Relaxed structures: F-43m BeS(110) on Pcca BiGaO3(100)

6 cells of BeS(110) on 2 of BiGaO3(100), with [001] along [001]; the film is strained by +1.5% and −0.3% in the plane and −0.3% along its normal. The learned potential PET-MAD placed the film on the substrate, for up to three pairs of terminations. DFT then relaxed up to 6 Å on each side of the interface, with the rest of the substrate held and the rest of the film rigid, and the same atoms of each slab alone.

The interface (66 Be, 28 Bi, 28 Ga, 84 O and 66 S atoms), relaxed in r2SCAN+rVV10:
272
Lattice="0 9.8779 0 -10.2863 0 0 0 0 50.4" pbc="T T F"
O -6.607 4.163 6.798
O -1.464 4.163 6.798
O -7.17 6.975 6.905
O -2.027 6.975 6.905
O -8.633 9.649 6.92
O -3.49 9.649 6.92
Bi -5.5 5.827 7.25
Bi -0.357 5.827 7.25
Bi -10.026 1.045 7.683
Bi -4.883 1.045 7.683
Ga -7.618 8.46 7.822
Ga -2.475 8.46 7.822
Ga -7.536 3.908 8.325
Ga -2.393 3.908 8.325
O -6.074 9.347 8.433
O -0.931 9.347 8.433
O -9.313 4.083 8.501
O -4.17 4.083 8.501
O -6.884 2.423 9.196
O -1.741 2.423 9.196
O -6.596 5.306 9.404
O -1.452 5.306 9.404
O -8.332 7.8 9.428
O -3.189 7.8 9.428
O -9.204 0.722 9.678
O -4.06 0.722 9.678
Bi -10.248 8.764 10.416
Bi -5.105 8.764 10.416
Ga -7.69 1.407 10.511
Ga -2.547 1.407 10.511
Bi -10.244 3.749 10.477
Bi -5.101 3.749 10.477
Ga -7.721 6.405 10.483
Ga -2.578 6.405 10.483
O -9.201 5.54 11.167
O -4.058 5.54 11.167
O -6.373 0.478 11.359
O -1.23 0.478 11.359
O -8.448 2.521 11.808
O -3.305 2.521 11.808
O -6.964 7.296 11.928
O -1.821 7.296 11.928
O -6.33 4.435 12.333
O -1.187 4.435 12.333
O -9.099 9.374 12.333
O -3.956 9.374 12.333
Bi -5.143 1.125 13.174
Bi 0 1.125 13.174
Ga -7.715 3.549 13.174
Ga -2.572 3.549 13.174
Bi -5.143 6.064 13.174
Bi 0 6.064 13.174
Ga -7.715 8.488 13.174
Ga -2.572 8.488 13.174
O -9.099 4.435 14.015
O -3.956 4.435 14.015
O -6.33 9.374 14.015
O -1.187 9.374 14.015
O -6.997 2.47 14.528
O -1.854 2.47 14.528
O -8.432 7.408 14.528
O -3.289 7.408 14.528
O -9.099 0.504 15.04
O -3.956 0.504 15.04
O -6.33 5.443 15.04
O -1.187 5.443 15.04
Ga -7.715 1.39 15.881
Ga -2.572 1.39 15.881
Bi -5.143 3.814 15.881
Bi 0 3.814 15.881
Ga -7.715 6.329 15.881
Ga -2.572 6.329 15.881
Bi -5.143 8.753 15.881
Bi 0 8.753 15.881
O -6.33 0.504 16.722
O -1.187 0.504 16.722
O -9.099 5.443 16.722
O -3.956 5.443 16.722
O -8.432 2.47 17.234
O -3.289 2.47 17.234
O -6.997 7.408 17.234
O -1.854 7.408 17.234
O -6.33 4.435 17.747
O -1.187 4.435 17.747
O -9.099 9.374 17.747
O -3.956 9.374 17.747
Bi -5.143 1.125 18.588
Bi 0 1.125 18.588
Ga -7.715 3.549 18.588
Ga -2.572 3.549 18.588
Bi -5.143 6.064 18.588
Bi 0 6.064 18.588
Ga -7.715 8.488 18.588
Ga -2.572 8.488 18.588
O -9.099 4.435 19.429
O -3.956 4.435 19.429
O -6.33 9.374 19.429
O -1.187 9.374 19.429
O -8.524 7.242 19.717
O -6.997 2.506 20
O -3.253 7.407 19.965
O -1.935 2.583 20.093
O -3.99 0.643 20.346
O -9.019 0.456 20.419
O -6.173 5.527 20.531
O -1.045 5.593 20.643
Ga -7.719 6.332 21.114
Ga -7.688 1.372 21.304
Bi -5.035 3.788 21.28
Bi -0.162 3.776 21.325
Bi -5.068 8.836 21.252
Bi -0.026 8.838 21.34
Ga -2.487 6.475 21.38
Ga -2.704 1.361 21.503
O -7.114 7.904 21.88
O -1.039 0.735 22.079
O -8.735 5.192 22.199
O -6.357 0.484 22.288
O -3.627 5.307 22.265
O -8.446 2.364 22.712
O -3.437 2.621 22.698
O -1.858 7.572 22.736
O -3.54 9.866 22.738
Ga -7.829 3.959 23.326
O -6.065 4.347 23.269
O -9.242 9.427 23.251
O -0.99 4.118 23.392
Ga -7.603 8.651 23.489
Ga -2.793 4.115 23.575
Ga -2.559 8.802 23.919
Bi -0.061 1.227 24.071
O -7.659 6.885 24.145
Bi -5.317 6.176 24.192
Bi -5.147 0.899 24.287
Bi -9.599 6.148 24.513
O -8.335 4.444 25.038
O -3.91 4.634 24.982
O -4.082 8.988 25.02
O -1.145 9.417 24.973
O -6.911 9.5 24.975
S -2.462 2.38 26.305
Be -4.091 3.782 26.312
Be -7.283 8.715 26.308
S -5.93 2.613 26.409
Be -7.819 3.7 26.357
S -2.345 7.178 26.401
Be -0.899 8.671 26.361
Be -4.037 8.396 26.465
S -9.341 2.268 26.558
S -5.801 7.208 26.608
S -9.254 7.621 26.59
Be -0.773 3.277 26.901
Be -2.468 1.182 28.102
Be -5.862 1.277 28.093
S -7.632 4.884 28.14
S -0.692 4.889 28.143
Be -2.437 6.097 28.145
S -7.507 9.841 28.124
S -4.164 9.833 28.084
Be -9.294 1.076 28.222
S -4.12 4.854 28.161
Be -5.856 6.007 28.249
Be -9.264 6.187 28.186
S -0.774 9.827 28.155
S -2.431 2.408 29.843
Be -7.55 8.595 29.846
Be -4.15 8.602 29.834
S -9.288 2.39 29.88
S -5.858 2.425 29.858
Be -7.589 3.639 29.854
Be -4.137 3.639 29.859
Be -0.709 3.628 29.887
S -5.859 7.345 29.877
S -2.442 7.347 29.853
S -9.295 7.382 29.885
Be -0.751 8.588 29.855
Be -9.291 1.176 31.568
Be -5.862 1.176 31.568
Be -2.433 1.176 31.568
S -7.576 4.88 31.568
S -4.148 4.88 31.568
S -0.719 4.88 31.568
Be -9.291 6.115 31.568
Be -5.862 6.115 31.568
Be -2.433 6.115 31.568
S -7.576 9.819 31.568
S -4.148 9.819 31.568
S -0.719 9.819 31.568
S -9.291 2.411 33.283
S -5.862 2.411 33.283
S -2.433 2.411 33.283
Be -7.576 3.646 33.283
Be -4.148 3.646 33.283
Be -0.719 3.646 33.283
S -9.291 7.35 33.283
S -5.862 7.35 33.283
S -2.433 7.35 33.283
Be -7.576 8.585 33.283
Be -4.148 8.585 33.283
Be -0.719 8.585 33.283
Be -9.291 1.176 34.997
Be -5.862 1.176 34.997
Be -2.433 1.176 34.997
S -7.576 4.88 34.997
S -4.148 4.88 34.997
S -0.719 4.88 34.997
Be -9.291 6.115 34.997
Be -5.862 6.115 34.997
Be -2.433 6.115 34.997
S -7.576 9.819 34.997
S -4.148 9.819 34.997
S -0.719 9.819 34.997
S -9.291 2.411 36.711
S -5.862 2.411 36.711
S -2.433 2.411 36.711
Be -7.576 3.646 36.711
Be -4.148 3.646 36.711
Be -0.719 3.646 36.711
S -9.291 7.35 36.711
S -5.862 7.35 36.711
S -2.433 7.35 36.711
Be -7.576 8.585 36.711
Be -4.148 8.585 36.711
Be -0.719 8.585 36.711
Be -9.291 1.176 38.426
Be -5.862 1.176 38.426
Be -2.433 1.176 38.426
S -7.576 4.88 38.426
S -4.148 4.88 38.426
S -0.719 4.88 38.426
Be -9.291 6.115 38.426
Be -5.862 6.115 38.426
Be -2.433 6.115 38.426
S -7.576 9.819 38.426
S -4.148 9.819 38.426
S -0.719 9.819 38.426
S -9.291 2.404 40.14
S -5.862 2.404 40.14
S -2.433 2.404 40.14
Be -7.576 3.642 40.112
Be -4.147 3.642 40.112
Be -0.718 3.642 40.112
S -9.291 7.343 40.14
S -5.862 7.343 40.14
S -2.433 7.343 40.14
Be -7.576 8.581 40.112
Be -4.147 8.581 40.112
Be -0.718 8.581 40.112
S -7.575 4.885 41.835
S -4.146 4.885 41.835
S -0.717 4.885 41.835
S -7.575 9.824 41.835
S -4.146 9.824 41.835
S -0.717 9.824 41.835
Be -9.288 1.177 41.887
Be -5.86 1.177 41.887
Be -2.431 1.177 41.887
Be -9.288 6.115 41.887
Be -5.86 6.115 41.887
Be -2.431 6.115 41.887
Be -7.579 3.304 43.131
Be -4.15 3.304 43.131
Be -0.721 3.304 43.131
Be -7.579 8.243 43.131
Be -4.15 8.243 43.131
Be -0.721 8.243 43.131
S -9.293 2.358 43.622
S -5.865 2.358 43.622
S -2.436 2.358 43.622
S -9.293 7.297 43.622
S -5.865 7.297 43.622
S -2.436 7.297 43.622

The strained slab of F-43m BeS(110) alone (66 Be and 66 S atoms), relaxed in r2SCAN+rVV10:
132
Lattice="0 9.8779 0 -10.2863 0 0 0 0 30.72" pbc="T T F"
S -9.291 2.373 6.726
S -5.862 2.373 6.726
S -2.433 2.373 6.726
S -9.29 7.312 6.726
S -5.862 7.312 6.726
S -2.433 7.312 6.726
Be -7.576 3.329 7.193
Be -4.147 3.329 7.193
Be -0.719 3.329 7.193
Be -7.576 8.268 7.193
Be -4.147 8.268 7.193
Be -0.719 8.268 7.193
Be -9.29 1.184 8.452
Be -5.862 1.184 8.452
Be -2.433 1.184 8.452
S -7.576 4.89 8.511
S -4.147 4.89 8.511
S -0.719 4.89 8.511
Be -9.29 6.123 8.452
Be -5.862 6.123 8.452
Be -2.433 6.123 8.452
S -7.576 9.829 8.512
S -4.147 9.829 8.512
S -0.719 9.829 8.511
S -9.29 2.407 10.216
S -5.862 2.407 10.216
S -2.433 2.407 10.216
Be -7.576 3.647 10.238
Be -4.147 3.647 10.238
Be -0.719 3.647 10.238
S -9.291 7.346 10.216
S -5.862 7.346 10.216
S -2.433 7.346 10.216
Be -7.576 8.586 10.238
Be -4.147 8.586 10.238
Be -0.719 8.586 10.238
Be -9.29 1.182 11.931
Be -5.862 1.182 11.931
Be -2.433 1.182 11.931
S -7.576 4.887 11.931
S -4.147 4.887 11.931
S -0.719 4.887 11.931
Be -9.29 6.121 11.931
Be -5.862 6.121 11.931
Be -2.433 6.121 11.931
S -7.576 9.826 11.931
S -4.147 9.826 11.931
S -0.719 9.826 11.931
S -9.29 2.417 13.645
S -5.862 2.417 13.645
S -2.433 2.417 13.645
Be -7.576 3.652 13.645
Be -4.147 3.652 13.645
Be -0.719 3.652 13.645
S -9.29 7.356 13.645
S -5.862 7.356 13.645
S -2.433 7.356 13.645
Be -7.576 8.591 13.645
Be -4.147 8.591 13.645
Be -0.719 8.591 13.645
Be -9.29 1.182 15.36
Be -5.862 1.182 15.36
Be -2.433 1.182 15.36
S -7.576 4.887 15.36
S -4.147 4.887 15.36
S -0.719 4.887 15.36
Be -9.29 6.121 15.36
Be -5.862 6.121 15.36
Be -2.433 6.121 15.36
S -7.576 9.826 15.36
S -4.147 9.826 15.36
S -0.719 9.826 15.36
S -9.29 2.417 17.074
S -5.862 2.417 17.074
S -2.433 2.417 17.074
Be -7.576 3.652 17.074
Be -4.147 3.652 17.074
Be -0.719 3.652 17.074
S -9.29 7.356 17.074
S -5.862 7.356 17.074
S -2.433 7.356 17.074
Be -7.576 8.591 17.074
Be -4.147 8.591 17.074
Be -0.719 8.591 17.074
Be -9.29 1.182 18.789
Be -5.862 1.182 18.789
Be -2.433 1.182 18.789
S -7.576 4.887 18.789
S -4.147 4.887 18.789
S -0.719 4.887 18.789
Be -9.29 6.121 18.789
Be -5.862 6.121 18.789
Be -2.433 6.121 18.789
S -7.576 9.826 18.789
S -4.147 9.826 18.789
S -0.719 9.826 18.789
S -9.29 2.41 20.503
S -5.862 2.41 20.503
S -2.433 2.41 20.503
Be -7.575 3.648 20.474
Be -4.147 3.648 20.474
Be -0.718 3.648 20.474
S -9.29 7.349 20.503
S -5.862 7.349 20.503
S -2.433 7.349 20.503
Be -7.575 8.587 20.474
Be -4.147 8.587 20.474
Be -0.718 8.587 20.474
S -7.574 4.891 22.197
S -4.146 4.891 22.197
S -0.717 4.891 22.197
S -7.574 9.83 22.197
S -4.146 9.83 22.197
S -0.717 9.83 22.197
Be -9.288 1.183 22.25
Be -5.859 1.183 22.25
Be -2.431 1.183 22.25
Be -9.288 6.122 22.25
Be -5.859 6.122 22.25
Be -2.431 6.122 22.25
Be -7.579 3.311 23.494
Be -4.15 3.311 23.494
Be -0.721 3.311 23.494
Be -7.579 8.249 23.494
Be -4.15 8.249 23.494
Be -0.721 8.249 23.494
S -9.293 2.364 23.984
S -5.864 2.364 23.984
S -2.436 2.364 23.984
S -9.293 7.303 23.984
S -5.864 7.303 23.984
S -2.436 7.303 23.984
